Relaxed structures from a DFT study of B on Si's site next to a vacancy of Si in Si (Fd-3m)

They can include metastable forms and reference structures, such as a clean host or a free molecule. Learned potentials proposed many of the starting structures, and made any amorphous part.

A periodic cell (BSi254, charge -1, net moment 2 μB), relaxed in HSE06:
255
Lattice="-10.8781 10.8781 10.8781 10.8781 -10.8781 10.8781 10.8781 10.8781 -10.8781" pbc="T T T"
Si 9.542 9.522 -9.515
Si 8.172 10.879 -8.158
Si 10.939 8.22 -8.138
Si 9.55 6.828 -6.813
Si 6.806 9.519 -6.801
Si 5.439 5.428 -5.425
Si 10.881 5.452 -5.443
Si 8.171 8.161 -5.443
Si 5.441 10.876 -5.44
Si 4.081 4.061 -4.057
Si 9.521 4.086 -4.082
Si 14.959 4.102 -4.098
Si 6.806 6.799 -4.082
Si 12.252 6.828 -4.111
Si 4.08 9.516 -4.079
Si 9.536 9.528 -4.098
Si 6.799 12.237 -4.08
Si 4.079 14.967 -4.07
Si 5.425 2.686 -2.679
Si 10.871 2.721 -2.717
Si 16.318 2.733 -2.73
Si 2.715 5.423 -2.704
Si 8.155 5.433 -2.716
Si 13.593 5.454 -2.735
Si 5.44 8.154 -2.719
Si 10.882 8.161 -2.732
Si 8.166 10.876 -2.727
Si 5.438 13.595 -2.72
Si 2.719 16.331 -2.705
Si 9.508 1.361 -1.353
Si 14.96 1.367 -1.366
Si 6.792 4.071 -1.354
Si 12.237 4.086 -1.368
Si 4.08 6.792 -1.358
Si 9.52 6.799 -1.367
Si 6.802 9.518 -1.363
Si 4.076 12.237 -1.358
Si 1.357 14.967 -1.353
Si 6.8 14.953 -1.361
Si 4.072 1.308 -1.302
Si 1.374 4.047 -1.331
Si 10.874 0 0.001
Si 16.32 0.003 -0.002
Si 8.118 2.686 0.013
Si 13.596 2.724 -0.005
Si 0.004 5.426 0.002
Si 5.43 5.427 0.009
Si 10.864 5.428 -0.001
Si 2.715 8.155 -0.002
Si 8.158 8.154 -0.001
Si 13.594 8.156 -0.003
Si 5.439 10.877 0
Si 2.718 13.601 0.001
Si 8.159 13.595 0.001
Si 0.033 16.358 0.013
Si 0.061 0.02 0.061
Si 2.698 2.658 0.061
Si 9.512 -1.359 1.361
Si 14.96 -1.359 1.361
Si 6.741 1.308 1.366
Si 12.236 1.362 1.359
Si 17.684 1.357 1.361
Si -1.342 4.061 1.37
Si 4.075 4.055 1.363
Si 9.495 4.061 1.358
Si 14.958 4.08 1.358
Si 1.362 6.791 1.361
Si 6.796 6.792 1.359
Si 12.23 6.793 1.357
Si 4.078 9.516 1.361
Si 9.517 9.516 1.359
Si 1.356 12.239 1.359
Si 6.797 12.237 1.362
Si -1.342 14.98 1.358
Si 4.077 14.963 1.361
Si 1.411 17.734 1.366
Si 1.465 1.253 1.513
Si 10.874 -2.718 2.72
Si 16.32 -2.722 2.723
Si 8.148 0 2.719
Si 13.597 0.002 2.721
Si 0.033 2.686 2.715
Si 5.377 2.658 2.74
Si 10.872 2.719 2.721
Si 16.319 2.718 2.717
Si -2.712 5.431 2.717
Si 2.718 5.425 2.72
Si 8.143 5.423 2.724
Si 13.595 5.438 2.718
Si 0.001 8.156 2.717
Si 5.441 8.155 2.723
Si 10.873 8.153 2.721
Si -2.72 10.88 2.718
Si 2.717 10.878 2.721
Si 8.158 10.877 2.722
Si 0 13.603 2.721
Si 5.437 13.601 2.72
Si -2.704 16.333 2.724
Si 2.719 16.327 2.719
Si 4.072 -4.022 4.028
Si 6.741 -1.354 4.028
Si 1.465 -1.207 3.973
Si 3.926 1.253 3.973
Si 9.508 -4.073 4.081
Si 14.96 -4.085 4.087
Si 12.236 -1.361 4.082
Si -1.351 1.364 4.084
Si 9.511 1.358 4.078
Si 14.958 1.363 4.083
Si 6.769 4.047 4.065
Si -4.079 4.078 4.079
Si 1.354 4.07 4.084
Si 12.234 4.081 4.081
Si -1.36 6.797 4.079
Si 4.077 6.791 4.077
Si 9.51 6.79 4.08
Si -4.081 9.521 4.079
Si 1.356 9.517 4.083
Si 6.804 9.515 4.087
Si 12.235 9.518 4.081
Si -1.363 12.241 4.081
Si 4.079 12.239 4.082
Si -4.072 14.965 4.08
Si 1.36 14.964 4.078
Si 5.425 -5.399 5.406
Si 10.871 -5.437 5.441
Si 2.698 -2.659 5.378
Si 8.118 -2.706 5.406
Si 13.596 -2.725 5.443
Si 0.033 -0.005 5.406
Si 5.377 0.02 5.378
Si 10.872 0.001 5.439
Si -2.719 2.718 5.438
Si 2.724 2.686 5.406
Si 8.145 2.716 5.435
Si 13.596 2.725 5.445
Si 0.001 5.438 5.438
Si 5.436 5.426 5.435
Si 10.876 5.441 5.445
Si -2.72 8.159 5.437
Si 2.721 8.156 5.438
Si -5.441 10.878 5.442
Si -0.006 10.879 5.444
Si 5.443 10.879 5.443
Si -2.722 13.599 5.445
Si 2.718 13.603 5.439
Si 8.169 8.158 5.453
Si 9.521 -6.802 6.806
Si 6.792 -4.073 6.791
Si 12.237 -4.088 6.806
Si 4.075 -1.356 6.775
Si 9.495 -1.362 6.781
Si 6.769 1.345 6.767
Si 1.354 1.364 6.79
Si 12.234 1.361 6.801
Si -1.36 4.079 6.799
Si 4.069 4.061 6.78
Si 9.511 4.076 6.796
Si -4.078 6.797 6.795
Si 1.36 6.797 6.798
Si 6.798 6.791 6.797
Si 12.236 6.805 6.809
Si -6.801 9.52 6.804
Si -1.37 9.518 6.808
Si 4.081 9.517 6.799
Si 9.536 9.516 6.822
Si -4.086 12.24 6.809
Si 1.357 12.241 6.801
Si 6.806 12.238 6.806
Si 5.43 -2.711 8.147
Si 10.864 -2.721 8.148
Si 2.718 0.001 8.145
Si 8.143 0.004 8.143
Si 5.436 2.715 8.146
Si 10.881 -8.163 8.171
Si 8.155 -5.436 8.153
Si 13.595 -0.001 8.158
Si 0.001 2.718 8.157
Si 10.876 2.726 8.161
Si -2.719 5.438 8.158
Si 2.721 5.431 8.151
Si 8.164 5.442 8.162
Si -5.436 8.154 8.157
Si 0.002 8.159 8.158
Si 5.443 8.157 8.159
Si 10.911 8.172 8.199
Si -8.159 10.878 8.169
Si -2.734 10.878 8.173
Si 2.72 10.88 8.158
Si 8.174 10.882 8.174
Si 9.55 -9.533 9.547
Si 6.806 -6.801 9.519
Si 4.08 -4.077 9.512
Si 9.52 -4.087 9.519
Si 1.362 -1.359 9.511
Si 6.796 -1.361 9.512
Si 12.23 -1.363 9.513
Si -1.36 1.359 9.517
Si 4.077 1.357 9.511
Si 9.51 1.36 9.51
Si 1.36 4.078 9.517
Si 6.798 4.077 9.511
Si -6.79 6.816 9.536
Si -1.356 6.797 9.517
Si 4.079 6.795 9.515
Si 9.526 6.805 9.525
Si -4.097 9.509 9.536
Si 1.359 9.521 9.52
Si 6.805 9.517 9.521
Si -9.467 9.525 9.576
Si 8.171 -8.163 10.88
Si 5.44 -5.439 10.874
Si 8.158 -2.721 10.874
Si 0.001 -0.003 10.876
Si 5.441 0.003 10.875
Si 10.873 0.001 10.873
Si 2.721 2.718 10.876
Si 8.169 2.733 10.877
Si -5.435 5.437 10.874
Si 0.002 5.438 10.879
Si 5.443 5.439 10.877
Si -2.718 8.154 10.874
Si 2.72 8.158 10.878
Si 8.17 8.167 10.887
Si -8.021 8.261 10.981
Si -5.542 10.74 10.981
B -6.495 9.214 11.934
Si 6.802 -4.083 12.238
Si 4.078 -1.359 12.235
Si 9.517 -1.361 12.236
Si 1.356 1.363 12.237
Si 6.804 1.367 12.235
Si -1.37 4.088 12.238
Si 4.081 4.08 12.237
Si -4.097 6.816 12.229
Si 1.359 6.8 12.24
Si 6.805 6.801 12.237
Si -5.542 8.261 13.46
Si 5.439 -2.72 13.596
Si 2.717 0.002 13.598
Si -0.006 2.725 13.599
Si 5.443 2.724 13.599
Si 2.72 5.439 13.6
Si -2.734 5.453 13.598
Si 4.076 -4.078 14.957
Si -1.363 1.361 14.961
Si 4.079 1.362 14.959
Si -4.086 4.089 14.959
Si 1.357 4.081 14.961
Si 5.438 -5.44 16.315
Si 2.718 -2.718 16.321
Si 0 0.001 16.323
Si -2.722 2.726 16.319
Si 2.718 2.719 16.323
Si 1.36 1.358 17.684

A periodic cell (BSi254, charge +1), relaxed in DD-r2SCAN (8.5% exact exchange):
255
Lattice="-10.8755 10.8755 10.8755 10.8755 -10.8755 10.8755 10.8755 10.8755 -10.8755" pbc="T T T"
Si 9.516 9.518 -9.512
Si 10.873 8.155 -8.154
Si 8.156 10.878 -8.154
Si 9.512 6.793 -6.795
Si 6.798 9.517 -6.795
Si 10.874 5.437 -5.436
Si 8.155 8.156 -5.435
Si 5.445 10.877 -5.43
Si 9.513 4.08 -4.075
Si 14.955 4.088 -4.067
Si 6.798 6.795 -4.075
Si 12.235 6.797 -4.077
Si 4.088 9.516 -4.07
Si 9.516 9.517 -4.076
Si 6.806 12.237 -4.067
Si 10.872 2.734 -2.706
Si 16.318 2.721 -2.72
Si 8.16 5.441 -2.712
Si 13.598 5.459 -2.699
Si 5.452 8.154 -2.706
Si 10.88 8.161 -2.719
Si 2.721 10.873 -2.718
Si 8.178 10.88 -2.699
Si 5.439 13.6 -2.72
Si 2.721 16.317 -2.723
Si 4.081 1.363 -1.359
Si 6.797 4.079 -1.363
Si 4.08 6.786 -1.369
Si 9.526 6.807 -1.351
Si 1.36 9.514 -1.36
Si 4.079 12.238 -1.363
Si 1.358 20.391 -1.356
Si 12.239 4.1 -1.339
Si 6.819 9.521 -1.339
Si 0.001 0.001 0.004
Si 5.437 0.001 -0.001
Si 16.315 0.003 -0.002
Si 2.719 2.719 -0.001
Si 8.158 2.724 -0.002
Si 13.595 2.72 0
Si 5.443 5.439 -0.001
Si 10.878 5.472 0.032
Si 2.719 8.149 -0.008
Si 8.192 8.16 0.033
Si 0.001 10.872 0.002
Si 5.439 10.877 0
Si 2.721 13.597 -0.003
Si 0.001 16.311 0.009
Si 1.358 6.789 1.35
Si 4.083 -1.361 1.362
Si 1.358 1.365 1.362
Si 6.8 1.362 1.359
Si 12.233 1.357 1.355
Si 17.676 1.36 1.357
Si 4.081 4.082 1.359
Si 9.524 4.086 1.365
Si 14.957 4.078 1.356
Si 6.804 6.805 1.365
Si 12.263 6.853 1.409
Si -1.36 9.514 1.36
Si 4.076 9.515 1.355
Si 9.574 9.544 1.41
Si 1.358 12.237 1.358
Si 6.797 12.238 1.356
Si -1.358 14.952 1.365
Si 4.079 14.957 1.357
Si 1.361 17.673 1.363
Si 16.312 -2.717 2.723
Si 2.719 0.001 2.719
Si 8.155 -0.002 2.717
Si 13.595 0 2.718
Si -0.008 2.727 2.718
Si 5.44 2.722 2.716
Si 10.877 2.715 2.718
Si 16.313 2.72 2.718
Si 2.716 5.437 2.717
Si 8.16 5.442 2.716
Si 13.594 5.433 2.719
Si -0.001 8.153 2.715
Si 5.434 8.158 2.718
Si -2.719 10.878 2.716
Si 2.719 10.876 2.718
Si 8.152 10.875 2.719
Si 0.001 13.593 2.723
Si 5.439 13.594 2.718
Si 2.721 16.313 2.721
Si 10.886 8.164 2.812
Si 14.954 -4.079 4.08
Si 1.359 -1.359 4.08
Si 6.798 -1.362 4.078
Si 12.234 -1.361 4.079
Si -1.368 1.369 4.079
Si 4.079 1.361 4.08
Si 9.516 1.356 4.077
Si 14.958 1.357 4.08
Si 1.357 4.079 4.078
Si 6.8 4.081 4.085
Si 12.234 4.075 4.079
Si -1.362 6.797 4.078
Si 4.074 6.798 4.077
Si 9.515 6.796 4.12
Si 1.358 9.516 4.079
Si 6.793 9.515 4.079
Si -1.361 12.235 4.08
Si 4.076 12.24 4.08
Si 1.36 14.955 4.081
Si 2.722 -2.723 5.439
Si 8.155 -2.721 5.439
Si 13.598 -2.719 5.442
Si -0.005 0.004 5.439
Si 5.436 -0.004 5.436
Si 10.873 -0.002 5.44
Si -2.732 2.734 5.441
Si 2.714 2.718 5.436
Si 8.153 2.71 5.437
Si 13.595 2.715 5.436
Si -0.003 5.437 5.439
Si 5.429 5.435 5.437
Si -2.719 8.161 5.433
Si 2.716 8.155 5.44
Si 13.498 8.166 5.426
Si 10.878 10.79 5.436
Si -0.001 10.88 5.442
Si 5.433 10.876 5.436
Si -2.725 13.592 5.438
Si 2.719 13.602 5.446
Si 10.862 5.408 5.451
Si 8.127 8.143 5.451
Si 6.798 -4.081 6.8
Si 12.236 -4.08 6.797
Si 4.078 -1.361 6.798
Si 9.512 -1.362 6.801
Si 1.357 1.36 6.798
Si 6.795 1.354 6.796
Si 12.236 1.356 6.797
Si -1.363 4.08 6.8
Si 4.072 4.076 6.796
Si 9.503 4.06 6.81
Si 14.948 4.086 6.789
Si -4.087 6.807 6.787
Si 1.356 6.793 6.801
Si 6.779 6.785 6.809
Si 12.194 6.797 6.797
Si -1.362 9.517 6.797
Si 4.074 9.518 6.797
Si 9.514 9.474 6.799
Si -4.112 12.229 6.766
Si 1.358 12.245 6.805
Si 6.804 12.23 6.789
Si 13.598 -5.457 8.135
Si 5.441 2.722 8.148
Si -5.471 8.16 8.121
Si -2.739 10.88 8.135
Si -5.44 13.592 8.148
Si 8.16 -5.444 8.153
Si 5.435 -2.719 8.163
Si 10.874 -2.721 8.158
Si 2.721 0.003 8.156
Si 8.15 0 8.163
Si 0 2.717 8.163
Si 10.876 2.71 8.16
Si -2.726 5.442 8.153
Si 2.718 5.431 8.163
Si 8.151 5.433 8.162
Si 10.862 8.143 8.186
Si -0.003 8.156 8.158
Si 5.429 8.158 8.16
Si -8.157 10.875 8.161
Si 2.716 10.878 8.157
Si 8.159 10.879 8.154
Si 6.797 -6.794 9.516
Si 12.239 -6.817 9.495
Si 9.513 -4.081 9.515
Si 4.072 -4.047 9.549
Si 1.362 -1.356 9.516
Si 6.787 -1.361 9.526
Si -1.329 1.354 9.549
Si 4.085 1.367 9.508
Si 9.517 1.354 9.518
Si -4.075 4.079 9.516
Si 1.358 4.069 9.526
Si 6.794 4.076 9.519
Si 12.228 4.081 9.513
Si -6.803 6.805 9.508
Si -1.363 6.795 9.515
Si 4.072 6.799 9.518
Si 9.504 6.785 9.534
Si -4.1 9.521 9.494
Si 1.357 9.517 9.515
Si 6.799 9.51 9.514
Si -1.371 12.237 9.507
Si 4.081 12.236 9.513
Si 8.157 -8.155 10.871
Si 5.435 -5.429 10.878
Si 10.872 -5.45 10.861
Si 8.15 -2.719 10.878
Si 2.73 -2.649 10.918
Si 0.069 0.011 10.918
Si 5.431 0.02 10.882
Si -2.71 2.717 10.878
Si 2.738 2.713 10.882
Si 8.165 2.722 10.872
Si -5.437 5.439 10.87
Si 0 5.432 10.878
Si 5.441 5.446 10.872
Si -8.156 8.159 10.879
Si -2.732 8.154 10.86
Si 2.714 8.159 10.877
Si 8.153 8.158 10.885
Si -0.009 10.877 10.868
Si 9.505 -6.788 12.233
Si 6.764 -4.047 12.241
Si 6.805 1.367 12.228
Si -1.329 4.046 12.241
Si 4.085 4.087 12.228
Si -4.07 6.786 12.233
Si 1.357 6.797 12.235
Si 6.795 6.799 12.241
Si -1.368 9.516 12.225
Si 4.079 9.515 12.234
Si 3.985 -1.207 12.328
Si 1.511 1.267 12.328
B 3.03 0.311 13.283
Si 8.137 -5.416 13.591
Si 5.395 -2.65 13.583
Si 0.069 2.677 13.583
Si 5.431 2.713 13.575
Si -2.698 5.419 13.59
Si 2.721 5.439 13.592
Si 8.15 5.431 13.595
Si -5.43 8.149 13.594
Si -0.005 8.156 13.59
Si 3.985 1.267 14.802
Si 6.776 -6.775 14.949
Si 4.028 -4.021 14.926
Si -1.304 1.312 14.925
Si -4.057 4.059 14.949
Si 6.797 -1.356 14.951
Si 1.362 4.079 14.951
Si 6.787 4.069 14.955
Si -6.788 6.789 14.954
Si -1.36 6.796 14.953
Si 5.395 0.011 16.244
Si 2.73 2.677 16.244
Si 5.405 -5.403 16.311
Si -2.685 2.688 16.311
Si -5.424 5.426 16.316
Si 0.004 5.439 16.309
Si 5.435 5.432 16.313
Si 4.027 -1.332 17.614
Si 1.388 1.312 17.618
Si 4.072 4.046 17.642
Si -1.35 4.071 17.663
Si 0.002 2.688 18.999
Si -1.352 1.354 20.385

A periodic cell (BSi254, net moment 1 μB), relaxed in DD-r2SCAN (8.5% exact exchange):
255
Lattice="-10.8755 10.8755 10.8755 10.8755 -10.8755 10.8755 10.8755 10.8755 -10.8755" pbc="T T T"
Si 9.556 9.523 -9.494
Si 8.171 10.876 -8.15
Si 6.803 9.513 -6.8
Si 12.203 9.496 -6.766
Si 13.586 8.145 -5.457
Si 5.434 5.424 -5.425
Si 8.161 8.15 -5.441
Si 10.869 10.875 -5.432
Si 4.077 4.059 -4.055
Si 14.96 4.089 -4.091
Si 6.798 6.793 -4.079
Si 12.234 6.784 -4.084
Si 9.511 9.509 -4.074
Si 6.798 12.233 -4.081
Si 4.078 14.958 -4.073
Si 5.429 2.69 -2.682
Si 10.869 2.713 -2.712
Si 16.324 2.726 -2.72
Si 2.719 5.426 -2.7
Si 8.155 5.433 -2.718
Si 13.594 5.43 -2.718
Si 10.878 8.15 -2.724
Si 5.438 8.163 -2.727
Si 8.153 10.875 -2.716
Si 5.436 13.589 -2.722
Si 2.715 16.318 -2.707
Si 9.505 1.357 -1.351
Si 14.96 1.364 -1.359
Si 6.794 4.076 -1.357
Si 12.231 4.072 -1.356
Si 4.077 6.812 -1.368
Si 9.516 6.793 -1.361
Si 6.794 9.517 -1.357
Si 4.074 12.232 -1.362
Si 6.801 14.941 -1.364
Si 4.086 1.307 -1.306
Si 1.373 4.056 -1.324
Si 10.87 0 0.008
Si 16.32 0.001 0.002
Si 8.119 2.69 0.008
Si 13.594 2.716 0.004
Si 0.007 5.435 0.006
Si 10.862 5.424 0.003
Si 5.451 5.47 -0.014
Si 2.712 8.166 -0.006
Si 8.164 8.163 -0.001
Si 13.592 8.15 -0.004
Si 5.435 10.877 0.002
Si 2.714 13.59 -0.003
Si 8.159 13.589 0.001
Si 0.029 16.339 0.009
Si 5.443 16.295 -0.006
Si 2.752 2.7 0.056
Si 0.18 0.011 0.174
Si 4.099 4.124 1.338
Si 1.347 12.232 1.349
Si 9.507 -1.362 1.362
Si 6.743 1.307 1.351
Si 12.232 1.359 1.366
Si 17.684 1.356 1.364
Si -1.327 4.061 1.371
Si 9.492 4.059 1.36
Si 14.955 4.081 1.356
Si 1.359 6.808 1.359
Si 6.805 6.812 1.36
Si 12.228 6.79 1.357
Si 4.075 9.52 1.362
Si 9.522 9.519 1.36
Si 6.799 12.232 1.363
Si 4.078 14.944 1.36
Si -1.347 14.965 1.353
Si 1.419 17.705 1.359
Si 1.628 1.353 1.64
Si 10.869 -2.721 2.721
Si 8.141 0.001 2.713
Si 13.593 -0.004 2.722
Si 5.382 2.7 2.685
Si 10.868 2.719 2.723
Si 16.317 2.719 2.715
Si -2.704 5.429 2.722
Si 8.137 5.426 2.718
Si 13.592 5.437 2.719
Si 2.719 5.451 2.718
Si 10.87 8.149 2.721
Si -0.004 8.167 2.715
Si 5.443 8.166 2.725
Si 2.715 10.879 2.722
Si 8.162 10.876 2.724
Si -0.005 13.591 2.716
Si 5.44 13.59 2.723
Si -2.72 16.305 2.719
Si 2.718 16.302 2.719
Si 0.019 19.02 2.726
Si 0.05 2.713 2.758
Si 3.797 1.353 3.81
Si 6.722 -1.358 4.002
Si 9.499 -4.073 4.08
Si 14.955 -4.086 4.085
Si 12.23 -1.364 4.082
Si -1.353 1.366 4.088
Si 9.504 1.356 4.073
Si 14.954 1.362 4.077
Si -4.078 4.078 4.078
Si 1.335 4.134 4.102
Si 6.762 4.056 4.064
Si 12.23 4.082 4.082
Si -1.369 6.816 4.078
Si 4.078 6.808 4.078
Si 9.506 6.789 4.082
Si 14.95 6.797 4.079
Si 1.354 9.521 4.083
Si 6.81 9.519 4.093
Si 12.231 9.511 4.082
Si -1.366 12.234 4.079
Si 4.088 12.232 4.09
Si -4.083 14.948 4.081
Si 1.359 14.944 4.078
Si 6.796 14.952 4.085
Si -1.354 17.66 4.079
Si 5.264 0.011 5.257
Si 10.866 -5.436 5.444
Si 8.102 -2.703 5.399
Si 13.592 -2.726 5.443
Si 10.865 -0.001 5.434
Si 16.315 0 5.431
Si -2.719 2.723 5.44
Si 2.679 2.713 5.387
Si 8.128 2.71 5.422
Si 13.591 2.722 5.44
Si 5.431 5.435 5.43
Si 10.869 5.439 5.447
Si 16.311 5.436 5.435
Si -2.728 8.167 5.438
Si 2.722 8.167 5.441
Si 13.592 8.155 5.443
Si -0.009 10.878 5.446
Si -2.726 13.589 5.444
Si 2.721 13.591 5.442
Si -0.001 16.3 5.439
Si -0.019 5.476 5.456
Si 8.17 8.159 5.458
Si 5.462 10.879 5.462
Si 6.694 1.342 6.692
Si 9.523 -6.804 6.815
Si 6.788 -4.076 6.785
Si 12.23 -4.087 6.807
Si 4.055 -1.352 6.757
Si 9.481 -1.362 6.769
Si 14.952 -1.356 6.79
Si 1.35 1.366 6.79
Si 12.227 1.359 6.793
Si -1.363 4.086 6.8
Si 4.066 4.061 6.764
Si 9.498 4.071 6.79
Si -4.078 6.794 6.792
Si 1.359 6.815 6.806
Si 6.798 6.793 6.797
Si 12.232 6.803 6.814
Si -6.8 9.514 6.805
Si -1.371 9.518 6.809
Si 4.086 9.52 6.805
Si 9.544 9.514 6.831
Si -4.088 12.232 6.807
Si 1.358 12.234 6.803
Si 6.837 12.232 6.837
Si -1.363 14.946 6.8
Si 5.425 -2.707 8.131
Si 10.855 -2.717 8.142
Si 2.712 0 8.141
Si 8.093 0.003 8.093
Si 5.422 2.71 8.128
Si 10.863 2.719 8.15
Si 2.715 5.429 8.141
Si 10.891 -8.165 8.184
Si 8.154 -5.435 8.153
Si 13.589 0 8.151
Si -0.003 2.723 8.156
Si -2.722 5.438 8.159
Si 8.16 5.44 8.159
Si -5.436 8.147 8.155
Si -0.001 8.167 8.165
Si 5.447 8.158 8.16
Si 10.914 8.173 8.211
Si -8.152 10.876 8.172
Si -2.736 10.875 8.173
Si 2.722 10.878 8.162
Si 8.219 10.878 8.22
Si 6.815 -6.804 9.522
Si 4.079 -4.076 9.504
Si 9.516 -4.082 9.515
Si 1.361 -1.362 9.509
Si 6.785 -1.36 9.499
Si 12.22 -1.357 9.503
Si -1.357 1.357 9.515
Si 4.073 1.356 9.504
Si 9.476 1.357 9.476
Si 1.36 4.078 9.515
Si 6.791 4.072 9.498
Si 12.228 4.077 9.517
Si -6.781 6.795 9.528
Si -1.355 6.794 9.515
Si 4.08 6.791 9.508
Si 9.527 6.8 9.524
Si -4.093 9.497 9.53
Si 1.36 9.522 9.524
Si 6.814 9.515 9.527
Si 9.62 -9.533 9.619
Si -9.44 9.518 9.59
Si 8.185 -8.166 10.891
Si 5.444 -5.438 10.869
Si 8.152 -2.718 10.866
Si 0.006 0 10.873
Si 5.435 0.001 10.868
Si 10.851 0.004 10.851
Si 2.722 2.719 10.872
Si 8.157 2.726 10.864
Si 0.002 5.436 10.877
Si 5.443 5.437 10.869
Si -2.718 8.147 10.873
Si 2.719 8.152 10.873
Si 8.182 8.169 10.887
Si -8.006 8.239 10.978
Si -5.538 10.728 10.975
B -6.484 9.197 11.922
Si 6.805 -4.085 12.232
Si 4.078 -1.363 12.231
Si 9.508 -1.355 12.227
Si 1.36 1.362 12.234
Si 6.796 1.364 12.228
Si -1.366 4.083 12.235
Si 4.081 4.081 12.233
Si -4.091 6.795 12.219
Si 1.358 6.797 12.238
Si 6.809 6.799 12.233
Si 4.082 9.513 12.235
Si -5.541 8.239 13.443
Si 5.439 -2.723 13.593
Si 2.715 -0.005 13.595
Si 8.15 0.002 13.591
Si -0.002 2.722 13.597
Si 5.433 2.716 13.594
Si -2.731 5.442 13.598
Si 2.719 5.437 13.596
Si 5.441 8.15 13.596
Si -6.797 6.829 14.894
Si 6.788 -1.353 14.953
Si -1.356 1.359 14.961
Si 4.071 1.359 14.956
Si 1.355 4.082 14.958
Si 0.004 -0.001 16.324
Si 5.429 0 16.318
Si -2.712 2.719 16.325
Si 2.714 2.719 16.32
Si -5.447 5.464 16.283
Si 1.364 1.356 17.684
